Relaxed surfaces of Ga2MgSiN4 (Pmn21)

Miller indices refer to the conventional cell with roughly a = 6.4 Å, b = 5.4 Å, c = 5.1 Å. A slab's termination, or an adsorbate's site, needn't be the most stable one. Unless it was free, the lattice is the bulk crystal's, which may come from another functional.

A (110) slab (12 Ga, 6 Mg, 24 N and 6 Si atoms), relaxed in r2SCAN+rVV10:
48
Lattice="5.1239 0 0 0 8.41 0 0 0 26.0049" pbc="T T F"
Mg 2.531 7.745 7.245
N 0.536 7.906 7.32
N 3.207 5.926 7.672
Ga 5.014 6.224 7.772
N 0.637 2.203 8.344
Si 0.03 0.59 8.542
Ga 2.465 2.286 8.509
N 3.377 0.652 8.619
N 0.816 5.234 9.104
Si 2.572 5.323 9.13
N 3.185 3.705 9.497
Ga 0.004 3.544 9.55
N 0.593 0.02 10.135
Ga 2.55 8.268 10.259
N 3.044 6.387 10.488
Mg 0.04 6.486 10.619
Mg 2.594 2.943 11.373
N 0.482 3.017 11.424
Ga 5.123 1.113 11.612
N 3.164 0.977 11.737
Ga 2.559 5.865 12.307
N 0.612 5.708 12.432
Si 5.116 4.101 12.724
N 3.367 4.177 12.807
N 0.805 0.33 13.198
Si 2.554 0.406 13.281
N 3.174 7.209 13.573
Ga 5.121 7.052 13.698
N 0.602 3.53 14.267
Ga 2.561 3.394 14.393
N 3.044 1.49 14.58
Mg 0.032 1.564 14.632
Mg 2.602 6.431 15.386
N 0.482 6.53 15.517
Ga 5.112 4.649 15.746
N 3.155 4.487 15.869
N 0.623 0.802 16.508
Ga 2.566 0.963 16.455
Si 0.01 7.594 16.875
N 3.378 7.683 16.901
N 0.815 3.855 17.386
Ga 5.027 2.221 17.496
Si 2.592 3.917 17.463
N 3.199 2.304 17.661
Ga 2.452 6.693 18.232
N 0.645 6.991 18.333
N 3.098 5.011 18.685
Mg 5.093 5.172 18.76

A (010) slab (8 Ga, 4 Mg, 16 N and 4 Si atoms), relaxed in r2SCAN+rVV10:
32
Lattice="5.1239 0 0 0 6.4359 0 0 0 23.304" pbc="T T F"
N 3.2 1.763 7.293
N 3.2 4.673 7.293
Ga 4.994 1.649 7.49
Ga 4.994 4.787 7.49
N 0.838 3.218 7.9
Mg 2.592 0 8.013
Si 2.617 3.218 7.963
N 0.524 0 8.236
N 3.038 3.218 9.727
Mg 0.033 3.218 9.916
N 3.369 0 10.03
Si 5.111 0 9.961
N 0.612 1.427 10.726
Ga 2.568 1.619 10.716
Ga 2.568 4.817 10.716
N 0.612 5.009 10.726
Ga 0.006 1.599 12.588
N 3.174 1.791 12.578
N 3.174 4.645 12.578
Ga 0.006 4.837 12.588
N 0.807 3.218 13.274
Si 2.549 3.218 13.342
Mg 2.595 0 13.388
N 0.476 0 13.577
N 3.086 3.218 15.068
Si 0.055 0 15.341
Mg 0.03 3.218 15.291
N 3.4 0 15.404
Ga 2.432 1.569 15.814
Ga 2.432 4.867 15.814
N 0.638 1.455 16.011
N 0.638 4.981 16.011

A (230) slab (28 Ga, 14 Mg, 56 N and 14 Si atoms), relaxed in r2SCAN+rVV10:
112
Lattice="5.1239 0 0 0 22.1363 0 0 0 26.8873" pbc="T T F"
Mg 2.542 5.107 7.246
N 3.223 3.252 7.32
N 0.55 5.256 7.35
Ga 5.023 3.519 7.458
N 0.844 2.28 8.573
Si 2.62 2.318 8.616
Si 0.035 6.107 8.746
N 3.204 0.72 8.757
N 3.384 6.154 8.836
Mg 2.529 13.339 8.819
N 0.64 7.73 8.855
N 3.208 11.479 8.917
N 0.535 13.484 8.93
Ga 4.998 0.731 8.98
Ga 2.467 7.774 9.039
Ga 5.015 11.747 9.069
N 3.042 3.185 10.165
N 0.601 5.258 10.207
N 0.818 10.541 10.202
Si 2.573 10.619 10.24
Mg 2.586 21.679 10.243
Mg 0.047 3.283 10.323
Ga 2.557 5.057 10.294
Ga 0.007 8.795 10.309
N 3.187 8.966 10.294
Si 0.028 14.333 10.328
N 3.373 14.382 10.418
N 0.628 15.961 10.399
N 0.519 21.774 10.445
N 3.186 19.769 10.464
Ga 2.456 16.009 10.568
Ga 4.984 19.98 10.581
N 0.809 18.808 11.701
Ga 2.575 2.267 11.814
N 3.046 11.413 11.775
N 0.591 13.494 11.799
Ga 5.118 17.047 11.833
N 3.175 17.228 11.797
Si 2.569 18.887 11.775
N 0.614 2.092 11.922
Ga 0.001 6.023 11.869
Mg 0.042 11.485 11.925
Ga 2.546 13.301 11.884
N 3.365 0.503 12.008
Si 5.108 0.472 11.953
N 3.169 5.862 11.969
N 0.486 7.924 12.045
Mg 2.596 7.856 11.983
N 3.176 3.346 13.334
N 0.808 4.922 13.259
N 3.027 19.639 13.323
N 0.6 21.722 13.33
Ga 5.121 3.175 13.431
Si 2.559 4.982 13.358
Mg 0.03 19.714 13.411
Ga 2.57 21.568 13.416
Si 5.121 8.734 13.53
Ga 2.559 10.542 13.456
Ga 0.008 14.285 13.471
Mg 2.592 16.138 13.476
N 3.37 8.794 13.628
N 0.614 10.37 13.554
N 3.162 14.131 13.557
N 0.465 16.213 13.565
N 3.048 5.792 14.843
Mg 0.034 5.86 14.904
N 0.607 7.854 14.918
N 0.803 13.213 14.88
Si 2.546 13.244 14.935
Ga 5.108 0.415 15.003
Mg 2.604 2.231 14.963
Ga 2.563 7.693 15.018
N 3.176 11.624 14.966
N 3.152 0.222 15.089
N 0.484 2.303 15.112
Ga 0.013 11.449 15.073
Si 0.007 16.966 15.112
N 0.613 18.625 15.091
Ga 2.556 18.806 15.054
N 3.371 17.044 15.186
Ga 2.422 15.872 16.307
Ga 5.018 19.844 16.319
N 3.08 14.079 16.443
N 0.624 16.084 16.423
N 3.19 19.891 16.488
N 0.811 21.47 16.47
Si 0.011 3.097 16.647
N 0.625 4.75 16.593
Ga 2.569 4.921 16.578
Ga 5.119 8.659 16.593
Mg 2.609 10.433 16.564
Mg 0.024 14.173 16.644
Si 2.59 21.519 16.559
N 3.38 3.175 16.685
N 3.163 8.458 16.681
N 0.48 10.531 16.722
Ga 2.453 1.969 17.818
Ga 5.029 5.942 17.849
Ga 2.436 12.985 17.907
N 3.097 0.232 17.958
N 0.646 2.237 17.97
N 3.202 5.986 18.032
Mg 5.091 0.377 18.068
N 0.822 7.562 18.051
Si 2.597 7.61 18.141
N 0.642 12.996 18.13
Si 0.058 11.398 18.272
N 3.406 11.436 18.315
Ga 2.461 10.197 19.43
N 3.112 8.46 19.538
Mg 5.104 8.609 19.641
N 0.661 10.464 19.567

A (120) slab (20 Ga, 10 Mg, 40 N and 10 Si atoms), relaxed in r2SCAN+rVV10:
80
Lattice="5.1239 0 0 0 13.9639 0 0 0 27.599" pbc="T T F"
N 3.22 3.657 7.312
Mg 2.538 5.509 7.442
Ga 5.02 3.907 7.478
N 0.546 5.647 7.566
N 0.841 2.549 8.446
N 3.203 0.981 8.468
Si 2.617 2.584 8.495
Ga 4.998 0.96 8.686
Si 0.03 6.339 9.046
N 3.378 6.378 9.142
N 0.633 7.943 9.339
Ga 2.461 7.964 9.523
N 3.188 11.678 9.841
Mg 2.588 13.6 9.809
Ga 4.987 11.874 9.999
N 0.518 13.677 10.021
N 3.039 3.279 10.129
Mg 0.044 3.355 10.294
N 0.597 5.333 10.402
Ga 2.552 5.122 10.467
Ga 5.123 8.834 10.905
N 3.178 9.01 10.905
N 0.812 10.597 10.994
Si 2.573 10.662 11.052
Si 5.112 0.382 11.609
N 3.368 0.408 11.676
N 0.613 1.998 11.747
Ga 2.572 2.18 11.661
Ga 5.121 5.9 12.141
N 3.165 5.73 12.225
Mg 2.592 7.709 12.459
N 0.481 7.773 12.525
N 3.042 11.263 12.662
Mg 0.037 11.316 12.824
Ga 2.569 13.154 12.947
N 0.608 13.322 12.876
N 3.173 3.076 13.295
Ga 5.118 2.891 13.371
N 0.804 4.651 13.398
Si 2.554 4.696 13.502
Si 5.116 8.4 14.097
N 3.366 8.445 14.201
Ga 2.557 10.205 14.228
N 0.611 10.021 14.304
N 3.17 13.738 14.723
Ga 0.007 13.906 14.652
Mg 2.599 1.781 14.775
N 0.48 1.833 14.937
N 3.043 5.324 15.074
Mg 0.03 5.388 15.14
N 0.603 7.366 15.374
Ga 2.559 7.196 15.458
Ga 0.01 10.917 15.938
N 3.175 11.098 15.852
N 0.806 12.688 15.924
Si 2.55 12.714 15.99
Si 0.011 2.434 16.547
N 3.374 2.5 16.605
N 0.616 4.087 16.694
Ga 2.561 4.263 16.694
Ga 5.114 7.974 17.132
N 3.159 7.764 17.197
Mg 2.606 9.741 17.305
N 0.477 9.818 17.47
Ga 2.425 1.223 17.6
N 3.08 13.383 17.578
N 0.626 1.418 17.758
Mg 0.026 13.461 17.79
Ga 5.023 5.133 18.076
N 3.194 5.153 18.26
N 0.816 6.719 18.457
Si 2.592 6.757 18.553
Ga 2.437 12.136 18.913
Si 0.055 10.513 19.104
N 0.641 12.116 19.131
N 3.403 10.547 19.153
N 3.108 7.45 20.033
Ga 2.458 9.19 20.121
Mg 5.1 7.587 20.157
N 0.658 9.439 20.287

A (100) slab (8 Ga, 4 Mg, 16 N and 4 Si atoms), relaxed in r2SCAN+rVV10 with the first 16 atoms held:
32
Lattice="5.1239 0 0 0 5.4136 0 0 0 25.7554" pbc="T T F"
N 3.054 0.731 10.378
Mg 0.032 0.868 10.378
N 0.796 4.355 10.378
Si 2.552 4.448 10.378
N 3.161 3.641 11.814
Ga 2.558 1.785 11.977
Ga 5.12 3.628 11.997
N 0.599 1.773 12.159
Si 5.114 0.966 13.596
N 3.358 1.059 13.596
Mg 2.594 4.546 13.596
N 0.492 4.683 13.596
N 0.599 1.773 15.032
Ga 2.558 1.785 15.215
Ga 5.12 3.628 15.195
N 3.161 3.641 15.377
N 3.369 1.025 7.22
Mg 2.533 4.61 7.212
N 0.527 4.671 7.225
Si 4.969 0.743 7.505
N 0.632 1.809 8.581
Ga 5.113 3.621 8.749
Ga 2.574 1.797 8.763
N 3.165 3.636 8.947
N 3.06 0.723 16.811
N 0.811 4.361 16.804
Si 2.562 4.452 16.821
Mg 0.019 0.826 16.862
Ga 2.391 1.906 18.199
Ga 5.045 3.395 18.208
N 3.203 3.612 18.2
N 0.618 1.751 18.58

A (110) slab (20 Ga, 10 Mg, 40 N and 10 Si atoms), relaxed in r2SCAN+rVV10 with the first 32 atoms held:
80
Lattice="5.1239 0 0 0 8.41 0 0 0 34.2906" pbc="T T F"
N 0.796 0.341 13.228
Si 2.552 0.4 13.299
N 3.161 7.192 13.606
Ga 5.12 7.044 13.714
N 0.599 3.527 14.248
Ga 2.558 3.395 14.375
N 3.054 1.493 14.597
Mg 0.032 1.581 14.702
Mg 2.594 6.411 15.446
N 0.492 6.499 15.55
Ga 5.12 4.597 15.773
N 3.161 4.465 15.9
Ga 2.558 0.947 16.434
N 0.599 0.8 16.542
Si 5.114 7.591 16.849
N 3.358 7.651 16.92
N 0.796 3.825 17.371
Si 2.552 3.885 17.442
N 3.161 2.266 17.749
Ga 5.12 2.119 17.857
N 0.599 7.012 18.391
Ga 2.558 6.88 18.518
N 3.054 4.977 18.74
Mg 0.032 5.065 18.845
Mg 2.594 1.486 19.589
N 0.492 1.574 19.693
Ga 5.12 8.081 19.916
N 3.161 7.95 20.042
Ga 2.558 4.432 20.577
N 0.599 4.285 20.685
Si 5.114 2.666 20.992
N 3.358 2.726 21.063
Mg 2.524 7.75 7.259
N 0.529 7.91 7.335
N 3.199 5.93 7.682
Ga 5.007 6.227 7.781
N 0.629 2.205 8.348
Ga 2.457 2.289 8.515
Si 0.024 0.594 8.556
N 3.37 0.656 8.634
N 0.808 5.237 9.114
Si 2.564 5.326 9.14
N 3.177 3.708 9.503
Ga 5.121 3.546 9.554
N 0.587 0.027 10.152
Ga 2.543 8.271 10.273
N 3.037 6.389 10.5
Mg 0.032 6.491 10.626
Mg 2.587 2.939 11.375
N 0.475 3.019 11.422
Ga 5.12 1.115 11.637
N 3.16 0.974 11.758
Ga 2.551 5.868 12.319
N 0.604 5.713 12.437
Si 5.112 4.103 12.72
N 3.362 4.178 12.806
N 0.8 7.298 21.485
Si 2.55 7.374 21.571
N 3.166 5.763 21.853
Ga 5.113 5.608 21.971
N 0.598 2.093 22.533
Ga 2.558 1.951 22.653
N 3.037 0.047 22.868
Mg 0.025 0.127 22.915
Mg 2.594 4.985 23.665
N 0.475 5.087 23.79
Ga 5.105 3.206 24.018
N 3.149 3.04 24.139
Ga 2.559 7.931 24.737
N 0.615 7.769 24.788
Si 0.002 6.15 25.151
N 3.37 6.239 25.177
N 0.808 2.411 25.657
Si 2.586 2.473 25.735
Ga 5.018 0.777 25.776
N 3.191 0.861 25.943
Ga 2.445 5.25 26.509
N 0.637 5.546 26.608
N 3.091 3.567 26.956
Mg 5.086 3.727 27.031
